Relaxed crystal structures

W2MnB2 (P4/mbm), relaxed in PBE:
{"group": "P4/mbm", "cell": {"a": 5.788, "c": 3.185}, "sites": [["W", "4g", 0.178, 0.678, 0], ["Mn", "2b", 0, 0, 0.5], ["B", "4h", 0.3861, 0.8861, 0.5]]}

Ta2MnB2 (P4/mbm), relaxed in PBE:
{"group": "P4/mbm", "cell": {"a": 5.834, "c": 3.309}, "sites": [["Ta", "4g", 0.1797, 0.6797, 0], ["Mn", "2b", 0, 0, 0.5], ["B", "4h", 0.3869, 0.8869, 0.5]]}

Ca2MnGe2 (P4/mbm), relaxed in PBE:
{"group": "P4/mbm", "cell": {"a": 6.888, "c": 4.666}, "sites": [["Ca", "4g", 0.1713, 0.6713, 0], ["Mn", "2b", 0, 0, 0.5], ["Ge", "4h", 0.3643, 0.8643, 0.5]]}

Sc2MnGe2 (P4/mbm), relaxed in PBE:
{"group": "P4/mbm", "cell": {"a": 6.601, "c": 4.087}, "sites": [["Sc", "4g", 0.1708, 0.6708, 0], ["Mn", "2b", 0, 0, 0.5], ["Ge", "4h", 0.3612, 0.8612, 0.5]]}

Mo2MnB2 (P4/mbm), relaxed in PBE:
{"group": "P4/mbm", "cell": {"a": 5.789, "c": 3.17}, "sites": [["Mo", "4g", 0.1777, 0.6777, 0], ["Mn", "2b", 0, 0, 0.5], ["B", "4h", 0.3866, 0.8866, 0.5]]}

Re2MnB2 (P4/mbm), relaxed in PBE:
{"group": "P4/mbm", "cell": {"a": 5.519, "c": 3.367}, "sites": [["Re", "4g", 0.1758, 0.6758, 0], ["Mn", "2b", 0, 0, 0.5], ["B", "4h", 0.3822, 0.8822, 0.5]]}

Mo2CrB2 (P4/mbm), relaxed in PBE:
{"group": "P4/mbm", "cell": {"a": 5.828, "c": 3.121}, "sites": [["Mo", "4g", 0.1769, 0.6769, 0], ["Cr", "2b", 0, 0, 0.5], ["B", "4h", 0.3857, 0.8857, 0.5]]}

Nb2FeB2 (P4/mbm), relaxed in PBE:
{"group": "P4/mbm", "cell": {"a": 5.891, "c": 3.289}, "sites": [["Nb", "4g", 0.181, 0.681, 0], ["Fe", "2b", 0, 0, 0.5], ["B", "4h", 0.3915, 0.8915, 0.5]]}
